Relaxed surfaces of HfO2 (Pnma)

Miller indices refer to the conventional cell with roughly a = 5.6 Å, b = 3.3 Å, c = 6.5 Å. A slab's termination, or an adsorbate's site, needn't be the most stable one. Unless it was free, the lattice is the bulk crystal's, which may come from another functional.

A (001) slab (16 Hf and 32 O atoms), relaxed in r2SCAN:
48
Lattice="6.4578 0 0 3.0508 5.6918 0 0 0 26.7667" pbc="T T F"
O 3.652 1.192 6.767
O 7.788 3.668 7.278
Hf 4.835 0.023 7.83
Hf 3.18 2.788 7.83
O 6.674 0.965 7.881
O 4.879 3.964 7.881
Hf 6.489 2.891 8.835
O 4.656 1.794 9.11
O 2.699 4.487 9.152
O 2.047 1.942 9.308
O 6.606 5.116 9.308
Hf 4.492 5.561 9.28
O 6.207 0.637 10.784
O 4.369 3.707 10.784
Hf 4.049 1.43 11.049
O 6.927 3.153 11.054
Hf 2.316 4.258 11.163
O 2.192 0.318 11.259
O 2.64 2.516 12.247
O 7.391 5.367 12.247
Hf 0.805 1.422 12.416
Hf 5.56 4.267 12.416
O 5.162 2.096 12.707
O 3.39 4.901 12.919
O 2.731 0.641 13.873
O 7.509 3.502 13.972
Hf 3.169 2.852 14.324
Hf 7.937 5.674 14.324
O 6.695 1.123 14.492
O 5.028 3.907 14.492
O 4.555 1.733 15.461
Hf 4.688 5.679 15.556
Hf 6.413 2.845 15.701
O 2.838 4.571 15.688
O 2.101 2.079 15.956
O 6.751 5.099 15.956
O 5.922 0.852 17.422
O 4.424 3.354 17.422
Hf 3.81 1.287 17.453
O 2.016 0.214 17.567
O 7.025 3.212 17.643
Hf 2.398 4.308 17.893
Hf 7.205 1.443 18.904
O 2.59 2.379 18.851
Hf 5.551 4.206 18.904
O 7.247 5.388 18.851
O 3.699 5.086 19.446
O 6.02 2.61 19.97

A (001) slab with F added as an adsorbate (1 F, 16 Hf and 32 O atoms, net moment 1 μB), relaxed in r2SCAN with the first 34 atoms held:
49
Lattice="6.4578 0 0 3.0508 5.6918 0 0 0 26.7667" pbc="T T F"
O 3.652 1.192 5.517
O 7.788 3.668 6.028
Hf 4.835 0.023 6.58
O 6.674 0.965 6.631
Hf 3.18 2.788 6.58
O 4.879 3.964 6.631
Hf 6.489 2.891 7.585
O 4.656 1.794 7.86
O 2.699 4.487 7.902
Hf 4.492 5.561 8.03
O 2.047 1.942 8.058
O 6.606 5.116 8.058
O 6.207 0.637 9.534
O 4.369 3.707 9.534
Hf 4.049 1.43 9.799
O 6.927 3.153 9.804
Hf 2.316 4.258 9.913
O 2.192 0.318 10.009
O 2.64 2.516 10.997
O 7.391 5.367 10.997
Hf 0.805 1.422 11.166
Hf 5.56 4.267 11.166
O 5.162 2.096 11.457
O 3.39 4.901 11.669
O 2.731 0.641 12.623
O 7.509 3.502 12.722
Hf 3.169 2.852 13.074
Hf 7.937 5.674 13.074
O 6.695 1.123 13.242
O 5.028 3.907 13.242
O 4.555 1.733 14.211
Hf 4.688 5.679 14.306
O 2.838 4.571 14.438
Hf 6.413 2.845 14.451
O 2.1 2.084 14.701
O 6.755 5.096 14.701
O 5.945 0.916 16.203
Hf 3.823 1.295 16.188
O 4.49 3.344 16.203
O 1.986 0.195 16.327
O 7.043 3.223 16.405
Hf 2.382 4.297 16.545
O 2.548 2.394 17.472
O 7.241 5.343 17.472
Hf 0.767 1.328 17.821
Hf 5.46 4.277 17.821
O 3.444 4.933 18.108
O 6.006 2.601 18.73
F 2.236 0.344 19.061

A (001) slab with F added as an adsorbate (1 F, 16 Hf and 32 O atoms, net moment 1 μB), relaxed in r2SCAN with the first 34 atoms held:
49
Lattice="6.4578 0 0 3.0508 5.6918 0 0 0 26.7667" pbc="T T F"
O 3.652 1.192 5.517
O 7.788 3.668 6.028
Hf 4.835 0.023 6.58
O 6.674 0.965 6.631
Hf 3.18 2.788 6.58
O 4.879 3.964 6.631
Hf 6.489 2.891 7.585
O 4.656 1.794 7.86
O 2.699 4.487 7.902
Hf 4.492 5.561 8.03
O 2.047 1.942 8.058
O 6.606 5.116 8.058
O 6.207 0.637 9.534
O 4.369 3.707 9.534
Hf 4.049 1.43 9.799
O 6.927 3.153 9.804
Hf 2.316 4.258 9.913
O 2.192 0.318 10.009
O 2.64 2.516 10.997
O 7.391 5.367 10.997
Hf 0.805 1.422 11.166
Hf 5.56 4.267 11.166
O 5.162 2.096 11.457
O 3.39 4.901 11.669
O 2.731 0.641 12.623
O 7.509 3.502 12.722
Hf 3.169 2.852 13.074
Hf 7.937 5.674 13.074
O 6.695 1.123 13.242
O 5.028 3.907 13.242
O 4.555 1.733 14.211
Hf 4.688 5.679 14.306
O 2.838 4.571 14.438
Hf 6.413 2.845 14.451
O 2.026 2.119 14.623
O 6.696 4.985 14.583
O 6.34 0.925 15.878
O 4.635 3.556 16.006
O 2.501 0.319 16.313
O 7.218 3.335 16.404
Hf 4.271 1.511 16.53
Hf 2.614 4.307 16.564
Hf 0.967 1.495 17.487
O 7.665 5.459 17.531
O 2.794 2.502 17.623
Hf 5.836 4.349 17.717
O 3.912 5.208 17.994
O 5.671 2.267 18.08
F 6.119 4.596 19.592

A (001) slab with F added as an adsorbate (1 F, 16 Hf and 32 O atoms, net moment 1 μB), relaxed in r2SCAN with the first 34 atoms held:
49
Lattice="6.4578 0 0 3.0508 5.6918 0 0 0 26.7667" pbc="T T F"
O 3.652 1.192 5.517
O 7.788 3.668 6.028
Hf 4.835 0.023 6.58
O 6.674 0.965 6.631
Hf 3.18 2.788 6.58
O 4.879 3.964 6.631
Hf 6.489 2.891 7.585
O 4.656 1.794 7.86
O 2.699 4.487 7.902
Hf 4.492 5.561 8.03
O 2.047 1.942 8.058
O 6.606 5.116 8.058
O 6.207 0.637 9.534
O 4.369 3.707 9.534
Hf 4.049 1.43 9.799
O 6.927 3.153 9.804
Hf 2.316 4.258 9.913
O 2.192 0.318 10.009
O 2.64 2.516 10.997
O 7.391 5.367 10.997
Hf 0.805 1.422 11.166
Hf 5.56 4.267 11.166
O 5.162 2.096 11.457
O 3.39 4.901 11.669
O 2.731 0.641 12.623
O 7.509 3.502 12.722
Hf 3.169 2.852 13.074
Hf 7.937 5.674 13.074
O 6.695 1.123 13.242
O 5.028 3.907 13.242
O 4.555 1.733 14.211
Hf 4.688 5.679 14.306
O 2.838 4.571 14.438
Hf 6.413 2.845 14.451
O 2.098 2.088 14.704
O 6.758 5.092 14.704
O 6.08 0.849 16.052
O 4.497 3.494 16.052
Hf 3.933 1.36 16.242
O 2.139 0.287 16.391
O 7.029 3.214 16.398
Hf 2.427 4.325 16.58
O 2.647 2.463 17.537
O 7.348 5.398 17.537
Hf 0.826 1.471 17.612
Hf 5.614 4.262 17.612
F 5.181 2.108 18.074
O 3.772 5.13 18.184
O 6.856 3.11 19.028

A (001) slab with F added as an adsorbate (1 F, 16 Hf and 32 O atoms, net moment 1 μB), relaxed in HSE06+D4 with the first 34 atoms held:
49
Lattice="6.4578 0 0 3.0508 5.6918 0 0 0 26.7667" pbc="T T F"
O 3.652 1.192 5.517
O 7.788 3.668 6.028
Hf 4.835 0.023 6.58
O 6.674 0.965 6.631
Hf 3.18 2.788 6.58
O 4.879 3.964 6.631
Hf 6.489 2.891 7.585
O 4.656 1.794 7.86
O 2.699 4.487 7.902
Hf 4.492 5.561 8.03
O 2.047 1.942 8.058
O 6.606 5.116 8.058
O 6.207 0.637 9.534
O 4.369 3.707 9.534
Hf 4.049 1.43 9.799
O 6.927 3.153 9.804
Hf 2.316 4.258 9.913
O 2.192 0.318 10.009
O 2.64 2.516 10.997
O 7.391 5.367 10.997
Hf 0.805 1.422 11.166
Hf 5.56 4.267 11.166
O 5.162 2.096 11.457
O 3.39 4.901 11.669
O 2.731 0.641 12.623
O 7.509 3.502 12.722
Hf 3.169 2.852 13.074
Hf 7.937 5.674 13.074
O 6.695 1.123 13.242
O 5.028 3.907 13.242
O 4.555 1.733 14.211
Hf 4.688 5.679 14.306
O 2.838 4.571 14.438
Hf 6.413 2.845 14.451
O 2.096 2.095 14.72
O 6.755 5.113 14.664
Hf 3.9 1.207 16.144
O 4.507 3.277 16.145
O 6.019 0.949 16.157
O 2.06 0.113 16.313
O 7.039 3.307 16.423
Hf 2.529 4.085 16.519
O 7.347 5.161 17.423
O 2.663 2.264 17.466
Hf 0.866 1.252 17.766
Hf 5.498 4.153 17.798
O 3.507 4.879 18.054
O 6.059 2.486 18.69
F 2.351 0.196 19.02

A (001) slab (16 Hf and 32 O atoms), relaxed in HSE06+D4 with the first 34 atoms held:
48
Lattice="6.4578 0 0 3.0508 5.6918 0 0 0 26.7667" pbc="T T F"
O 3.652 1.192 5.517
O 7.788 3.668 6.028
Hf 4.835 0.023 6.58
O 6.674 0.965 6.631
Hf 3.18 2.788 6.58
O 4.879 3.964 6.631
Hf 6.489 2.891 7.585
O 4.656 1.794 7.86
O 2.699 4.487 7.902
Hf 4.492 5.561 8.03
O 2.047 1.942 8.058
O 6.606 5.116 8.058
O 6.207 0.637 9.534
O 4.369 3.707 9.534
Hf 4.049 1.43 9.799
O 6.927 3.153 9.804
Hf 2.316 4.258 9.913
O 2.192 0.318 10.009
O 2.64 2.516 10.997
O 7.391 5.367 10.997
Hf 0.805 1.422 11.166
Hf 5.56 4.267 11.166
O 5.162 2.096 11.457
O 3.39 4.901 11.669
O 2.731 0.641 12.623
O 7.509 3.502 12.722
Hf 3.169 2.852 13.074
Hf 7.937 5.674 13.074
O 6.695 1.123 13.242
O 5.028 3.907 13.242
O 4.555 1.733 14.211
Hf 4.688 5.679 14.306
O 2.838 4.571 14.438
Hf 6.413 2.845 14.451
O 2.104 2.074 14.696
O 6.748 5.103 14.696
O 5.94 0.866 16.146
O 4.445 3.364 16.146
Hf 3.822 1.294 16.182
O 2.032 0.223 16.307
O 7.041 3.221 16.377
Hf 2.411 4.315 16.625
Hf 7.22 1.453 17.625
O 2.606 2.391 17.567
Hf 5.567 4.215 17.625
O 7.265 5.396 17.567
O 3.714 5.096 18.166
O 6.032 2.617 18.685
